Relaxed crystal structures

Ti4MoC5 (R-3m), relaxed in revTPSS:
{"group": "R-3m", "cell": {"a": 3.048, "c": 37.581}, "sites": [["Ti", "6c", 0, 0, 0.1997], ["Ti", "6c", 0, 0, 0.4005], ["Mo", "3a", 0, 0, 0], ["C", "3b", 0, 0, 0.5], ["C", "6c", 0, 0, 0.0999], ["C", "6c", 0, 0, 0.2997]]}
